Relaxed structures: Fddd Sc2Se3(001) on Fm-3m SnTe(110)

2 cells of Sc2Se3(001) on 3 of SnTe(110), with [100] along [1-1-2]; the film is strained by +1.3% and +0.9% in the plane and −0.4% along its normal. The learned potential PET-MAD placed the film on the substrate, for up to three pairs of terminations. DFT then relaxed up to 6 Å on each side of the interface, with the rest of the substrate held and the rest of the film rigid, and the same atoms of each slab alone.

The strained slab of Fddd Sc2Se3(001) alone (32 Sc and 48 Se atoms), relaxed in r2SCAN+rVV10:
80
Lattice="4.4811 6.3372 0 -8.9622 6.3372 0 0 0 34.56" pbc="T T F"
Se 0.995 1.633 6.78
Se -3.161 4.607 6.779
Se -1.245 7.971 6.78
Se -5.402 10.943 6.78
Sc -1.083 3.12 7.127
Sc -3.324 9.457 7.127
Sc -2.202 6.289 8.636
Sc -6.685 9.456 8.619
Sc 0.037 9.458 8.618
Sc -4.444 12.626 8.636
Se -6.679 4.737 8.764
Se 0.043 4.737 8.764
Se -4.45 7.839 8.764
Se 2.271 7.839 8.764
Se -3.304 4.647 10.562
Se -7.825 7.93 10.563
Se -1.103 7.931 10.562
Se -5.545 10.984 10.562
Sc -1.085 3.119 10.668
Sc -3.325 9.457 10.668
Se -2.216 1.59 12.54
Se 0.045 4.652 12.537
Se -4.457 7.927 12.54
Sc -6.685 9.458 12.513
Sc 0.037 9.458 12.513
Se -2.196 10.989 12.537
Sc -1.082 3.119 14.446
Se -3.339 4.684 14.414
Sc -5.565 6.286 14.382
Sc 1.157 6.286 14.382
Se -7.785 7.898 14.415
Se -1.064 7.898 14.415
Sc -3.323 9.456 14.446
Se -5.58 11.021 14.414
Se -6.636 4.716 16.289
Se 0.085 4.716 16.289
Se -4.497 7.862 16.29
Se 2.224 7.862 16.29
Sc -6.685 9.459 16.314
Sc 0.036 9.459 16.314
Sc -5.566 6.289 18.244
Sc 1.155 6.289 18.244
Se -3.38 4.695 18.268
Se -7.752 7.886 18.269
Se -1.031 7.886 18.269
Se -5.62 11.032 18.268
Se -6.667 4.729 20.147
Se 0.055 4.729 20.147
Sc -2.202 6.287 20.11
Se -4.458 7.852 20.143
Se 2.263 7.852 20.143
Sc -4.443 12.624 20.11
Sc -6.685 9.456 20.178
Sc 0.037 9.456 20.178
Se -3.336 4.759 22.02
Sc -5.565 6.29 22.045
Sc 1.156 6.29 22.045
Se -7.797 7.82 22.019
Se -1.076 7.82 22.019
Se -5.576 11.097 22.02
Sc -2.206 6.289 23.895
Sc -4.447 12.627 23.895
Se -6.71 4.76 23.994
Se 0.011 4.76 23.994
Se -4.419 7.821 23.989
Se 2.302 7.821 23.989
Se -3.338 4.662 25.791
Se -7.79 7.919 25.788
Se -1.069 7.919 25.788
Se -5.578 10.999 25.791
Sc -1.084 3.122 25.927
Sc -5.565 6.289 25.942
Sc 1.157 6.289 25.942
Sc -3.324 9.459 25.927
Sc -2.207 6.294 27.41
Sc -4.447 12.631 27.41
Se -0.127 4.81 27.779
Se -4.286 7.774 27.781
Se 2.436 7.774 27.781
Se -2.368 11.147 27.779
